Relaxed surfaces of In4BiTe2 (I41/amd)

Miller indices refer to the conventional cell with roughly a = 9.9 Å, c = 9.7 Å. A slab's termination, or an adsorbate's site, needn't be the most stable one. Unless it was free, the lattice is the bulk crystal's, which may come from another functional.

A (103) slab with H added as an adsorbate (Bi12HIn48Te24), relaxed in RPBE with the first 55 atoms held:
85
Lattice="16.6273 0 0 6.057 19.1353 0 0 0 23.8965" pbc="T T F"
Te 3.114 1.614 5.895
In 16.012 8.058 6.315
In 19.05 17.684 6.382
Te 10.645 9.734 6.863
Bi 11.539 4.357 7.097
Te 6.995 0.43 7.292
Te 15.339 0.729 7.393
Te 16.767 4.991 7.358
Bi 14.347 13.857 7.394
Te 19.611 14.654 7.45
Te 18.21 10.147 7.471
In 2.727 6.985 7.614
In 5.741 16.669 7.585
In 5.126 2.821 7.708
In 10.171 18.631 7.731
In 9.95 1.613 7.802
In 14.824 17.001 7.781
In 14.282 3.458 7.899
Bi 5.726 5.788 7.866
In 11.943 7.24 7.939
In 13.156 11.074 7.874
In 17.172 12.953 7.909
Bi 8.897 15.874 7.911
In 1.229 2.25 8.088
In 8.006 8.556 8.313
In 9.131 12.282 8.28
In 20.258 12.007 8.988
Te 14.4 8.6 9.125
Te 17.429 18.167 9.125
In 8.42 5.23 9.465
In 11.448 14.797 9.465
Bi 3.444 1.541 10.305
Bi 6.473 11.109 10.305
In 13.989 0.127 10.571
In 11.739 4.179 10.614
In 15.911 6.198 10.571
In 17.018 9.694 10.571
In 14.768 13.746 10.614
In 18.94 15.766 10.571
Te 9.115 2.378 10.698
Te 2.316 7.162 10.698
Te 10.629 7.162 10.698
Te 12.144 11.946 10.698
Te 5.344 16.729 10.698
Te 13.658 16.729 10.698
In 6.491 0.577 10.782
In 4.241 4.629 10.826
In 5.348 8.125 10.826
In 9.519 10.145 10.782
In 7.27 14.197 10.826
In 8.376 17.693 10.826
Bi 14.786 3.214 11.091
Bi 17.815 12.782 11.091
In 12.839 9.094 11.932
In 15.868 18.662 11.932
Te 6.869 5.627 12.389
In 3.948 11.607 12.397
Te 9.742 15.419 12.619
In 16.179 15.426 13.005
In 15.194 11.657 13.146
In 3.905 1.443 13.416
In 16.956 2.883 13.433
Bi 15.452 8.219 13.43
In 7.148 10.693 13.478
In 11.1 12.87 13.541
In 12.321 16.686 13.485
In 8.319 3.096 13.602
In 13.983 5.518 13.598
In 9.42 6.905 13.576
In 21.655 17.707 13.563
Bi 18.751 18.376 13.648
In 13.225 2.167 13.735
In 18.568 7.281 13.794
Te 6.051 13.328 13.843
Te 4.699 9.046 14.04
Bi 10.002 9.991 13.991
Te 2.927 4.189 14.081
Te 11.179 4.379 14.128
Te 1.281 0.246 14.287
Bi 6.598 0.452 14.292
Te 13.674 14.201 14.528
H 5.74 16.294 14.502
In 5.401 6.112 15.175
In 7.687 15.599 15.341
Te 15.069 3.545 15.568

A (103) slab with H added as an adsorbate (Bi12HIn48Te24), relaxed in RPBE with the first 55 atoms held:
85
Lattice="16.6273 0 0 6.057 19.1353 0 0 0 23.8965" pbc="T T F"
Te 3.114 1.614 5.895
In 16.012 8.058 6.315
In 19.05 17.684 6.382
Te 10.645 9.734 6.863
Bi 11.539 4.357 7.097
Te 6.995 0.43 7.292
Te 15.339 0.729 7.393
Te 16.767 4.991 7.358
Bi 14.347 13.857 7.394
Te 19.611 14.654 7.45
Te 18.21 10.147 7.471
In 2.727 6.985 7.614
In 5.741 16.669 7.585
In 5.126 2.821 7.708
In 10.171 18.631 7.731
In 9.95 1.613 7.802
In 14.824 17.001 7.781
In 14.282 3.458 7.899
Bi 5.726 5.788 7.866
In 11.943 7.24 7.939
In 13.156 11.074 7.874
In 17.172 12.953 7.909
Bi 8.897 15.874 7.911
In 1.229 2.25 8.088
In 8.006 8.556 8.313
In 9.131 12.282 8.28
In 20.258 12.007 8.988
Te 14.4 8.6 9.125
Te 17.429 18.167 9.125
In 8.42 5.23 9.465
In 11.448 14.797 9.465
Bi 3.444 1.541 10.305
Bi 6.473 11.109 10.305
In 13.989 0.127 10.571
In 11.739 4.179 10.614
In 15.911 6.198 10.571
In 17.018 9.694 10.571
In 14.768 13.746 10.614
In 18.94 15.766 10.571
Te 9.115 2.378 10.698
Te 2.316 7.162 10.698
Te 10.629 7.162 10.698
Te 12.144 11.946 10.698
Te 5.344 16.729 10.698
Te 13.658 16.729 10.698
In 6.491 0.577 10.782
In 4.241 4.629 10.826
In 5.348 8.125 10.826
In 9.519 10.145 10.782
In 7.27 14.197 10.826
In 8.376 17.693 10.826
Bi 14.786 3.214 11.091
Bi 17.815 12.782 11.091
In 12.839 9.094 11.932
In 15.868 18.662 11.932
Te 6.884 5.615 12.43
In 4.031 11.799 12.482
Te 9.46 15.346 12.792
In 16.115 15.451 13.008
In 15.258 11.642 13.175
In 3.901 1.569 13.437
Bi 15.43 8.263 13.442
In 16.914 2.987 13.471
In 8.28 3.108 13.534
In 7.145 10.663 13.509
In 13.886 5.538 13.553
In 9.46 6.858 13.593
In 11.074 12.851 13.583
In 12.236 16.677 13.614
Bi 18.943 18.286 13.592
In 21.861 17.404 13.693
In 13.242 2.114 13.753
In 18.526 7.353 13.77
Te 4.644 9.032 13.914
Bi 10.013 9.954 13.968
Te 2.881 4.299 14.088
Te 1.29 0.382 14.169
Te 11.079 4.26 14.163
Bi 6.612 0.588 14.253
Te 13.692 14.091 14.517
Te 5.78 12.878 14.788
In 7.114 15.461 14.79
In 5.364 6.168 15.2
Te 15.013 3.605 15.574
H 7.991 15.612 16.307

A (103) slab with OH added as an adsorbate (Bi12HIn48OTe24), relaxed in RPBE with the first 55 atoms held:
86
Lattice="16.6273 0 0 6.057 19.1353 0 0 0 23.8965" pbc="T T F"
Te 3.114 1.614 5.895
In 16.012 8.058 6.315
In 19.05 17.684 6.382
Te 10.645 9.734 6.863
Bi 11.539 4.357 7.097
Te 6.995 0.43 7.292
Te 15.339 0.729 7.393
Te 16.767 4.991 7.358
Bi 14.347 13.857 7.394
Te 19.611 14.654 7.45
Te 18.21 10.147 7.471
In 2.727 6.985 7.614
In 5.741 16.669 7.585
In 5.126 2.821 7.708
In 10.171 18.631 7.731
In 9.95 1.613 7.802
In 14.824 17.001 7.781
In 14.282 3.458 7.899
Bi 5.726 5.788 7.866
In 11.943 7.24 7.939
In 13.156 11.074 7.874
In 17.172 12.953 7.909
Bi 8.897 15.874 7.911
In 1.229 2.25 8.088
In 8.006 8.556 8.313
In 9.131 12.282 8.28
In 20.258 12.007 8.988
Te 14.4 8.6 9.125
Te 17.429 18.167 9.125
In 8.42 5.23 9.465
In 11.448 14.797 9.465
Bi 3.444 1.541 10.305
Bi 6.473 11.109 10.305
In 13.989 0.127 10.571
In 11.739 4.179 10.614
In 15.911 6.198 10.571
In 17.018 9.694 10.571
In 14.768 13.746 10.614
In 18.94 15.766 10.571
Te 9.115 2.378 10.698
Te 2.316 7.162 10.698
Te 10.629 7.162 10.698
Te 12.144 11.946 10.698
Te 5.344 16.729 10.698
Te 13.658 16.729 10.698
In 6.491 0.577 10.782
In 4.241 4.629 10.826
In 5.348 8.125 10.826
In 9.519 10.145 10.782
In 7.27 14.197 10.826
In 8.376 17.693 10.826
Bi 14.786 3.214 11.091
Bi 17.815 12.782 11.091
In 12.839 9.094 11.932
In 15.868 18.662 11.932
Te 6.872 5.628 12.387
In 3.953 11.596 12.397
Te 9.741 15.435 12.607
In 16.14 15.425 13.006
In 15.187 11.667 13.152
In 3.965 1.483 13.41
In 16.975 2.868 13.437
Bi 15.455 8.221 13.432
In 7.136 10.618 13.466
In 11.067 12.893 13.528
In 12.304 16.688 13.475
In 8.332 3.104 13.603
In 14.001 5.516 13.613
In 9.419 6.916 13.574
In 21.621 17.92 13.577
Bi 18.663 18.407 13.624
In 13.195 2.187 13.714
In 18.561 7.267 13.785
Te 6.098 13.282 13.806
Bi 10.005 9.998 13.988
Te 2.933 4.207 14.117
Te 11.185 4.404 14.145
Te 4.666 9.027 14.059
Te 1.354 0.235 14.299
Bi 6.643 0.446 14.292
Te 13.652 14.201 14.531
H 21.481 15.666 15.017
O 5.481 16.411 15.06
In 5.427 6.107 15.182
Te 15.062 3.514 15.563
In 7.59 15.543 15.617
